Relaxed structures: I4/mcm Co2B(101) on Pnma NiSi(011)

2 cells of Co2B(101) on 1 of NiSi(011), with [010] along [100]; the film is strained by +4.0% and −0.1% in the plane and −2.1% along its normal. The learned potential PET-MAD placed the film on the substrate, for up to three pairs of terminations. DFT then relaxed up to 6 Å on each side of the interface, with the rest of the substrate held and the rest of the film rigid, and the same atoms of each slab alone.

The interface (14 B, 28 Co, 20 Ni and 20 Si atoms), relaxed in r2SCAN+rVV10:
82
Lattice="5.109 0 0 0 6.486 0 0 0 38.4" pbc="T T F"
Si 0.875 1.439 7.173
Si 1.681 4.678 7.165
Ni 2.554 0.145 7.896
Ni 5.108 3.39 7.896
Ni 2.486 2.756 8.142
Ni 0.07 5.998 8.136
Si 4.177 1.446 8.818
Si 3.487 4.692 8.815
Si 0.937 2.918 9.88
Si 1.618 6.159 9.88
Ni 2.607 1.607 10.614
Ni 5.057 4.851 10.614
Ni 0.027 1.036 10.941
Ni 2.529 4.28 10.944
Si 4.188 2.966 11.725
Si 3.477 6.21 11.723
Si 1.64 1.331 12.667
Si 0.914 4.574 12.667
Ni 5.068 0.033 13.443
Ni 2.595 3.276 13.443
Ni 0.041 2.69 13.793
Ni 2.513 5.933 13.793
Si 3.469 1.392 14.569
Si 4.195 4.635 14.569
Si 1.657 3.034 15.54
Si 0.92 6.247 15.537
Ni 5.072 1.72 16.252
Ni 2.603 4.961 16.331
Ni 2.537 1.143 16.627
Ni 0.039 4.381 16.646
Si 3.486 3.064 17.489
Si 4.221 6.325 17.482
Si 0.919 1.476 18.278
Si 1.636 4.704 18.441
Ni 2.615 0.195 19.055
Ni 5.027 3.489 19.139
Ni 2.522 2.757 19.52
Ni 0.076 6.078 19.532
Si 3.151 5.01 20.413
Si 0.402 1.847 20.558
Co 1.334 3.906 21.337
Co 3.85 0.606 21.363
B 2.273 1.966 21.587
B 4.872 5.226 21.614
Co 1.377 0.003 21.729
Co 3.91 3.222 21.695
Co 0.495 1.977 22.901
Co 3.064 5.208 22.86
B 4.764 0.043 23.11
B 2.207 3.292 23.093
Co 3.045 1.395 23.424
Co 0.512 4.631 23.427
Co 1.354 0.133 24.441
Co 3.91 3.377 24.433
B 4.757 1.446 24.728
B 2.213 4.692 24.716
Co 1.355 2.762 24.981
Co 3.902 6 24.973
Co 3.073 1.51 26.037
Co 0.519 4.753 26.037
B 4.767 2.829 26.293
B 2.213 6.072 26.293
Co 0.519 0.904 26.549
Co 3.073 4.147 26.549
Co 1.352 2.896 27.608
Co 3.907 6.138 27.608
B 2.213 0.971 27.865
B 4.767 4.214 27.865
Co 3.907 2.289 28.121
Co 1.352 5.533 28.121
Co 0.519 1.038 29.18
Co 3.073 4.281 29.18
B 2.213 2.356 29.436
B 4.767 5.599 29.436
Co 3.073 0.432 29.693
Co 0.519 3.675 29.693
Co 3.907 2.423 30.752
Co 1.352 5.666 30.752
B 4.767 0.499 31.008
B 2.213 3.742 31.008
Co 1.352 1.817 31.264
Co 3.907 5.06 31.264

The strained slab of I4/mcm Co2B(101) alone (14 B and 28 Co atoms), relaxed in r2SCAN+rVV10:
42
Lattice="5.109 0 0 0 6.486 0 0 0 23.04" pbc="T T F"
Co 3.869 0.636 6.586
Co 1.314 3.879 6.586
B 2.233 2.028 6.884
B 4.788 5.271 6.884
Co 1.358 0.034 7.023
Co 3.913 3.276 7.023
Co 0.529 2.007 8.059
Co 3.084 5.25 8.059
B 4.792 0.076 8.34
B 2.237 3.32 8.34
Co 3.068 1.384 8.657
Co 0.513 4.627 8.657
Co 1.365 0.146 9.678
Co 3.919 3.389 9.678
B 4.783 1.459 9.922
B 2.228 4.702 9.922
Co 1.357 2.769 10.201
Co 3.911 6.013 10.201
Co 3.08 1.529 11.264
Co 0.526 4.772 11.264
B 4.774 2.848 11.52
B 2.22 6.09 11.52
Co 0.526 0.923 11.776
Co 3.08 4.166 11.776
Co 1.359 2.914 12.835
Co 3.914 6.157 12.835
B 2.22 0.99 13.092
B 4.774 4.233 13.092
Co 3.914 2.308 13.348
Co 1.359 5.551 13.348
Co 0.526 1.057 14.407
Co 3.08 4.3 14.407
B 2.22 2.375 14.663
B 4.774 5.618 14.663
Co 3.08 0.451 14.92
Co 0.526 3.694 14.92
Co 3.914 2.442 15.979
Co 1.359 5.685 15.979
B 4.774 0.518 16.235
B 2.22 3.761 16.235
Co 1.359 1.836 16.491
Co 3.914 5.079 16.491
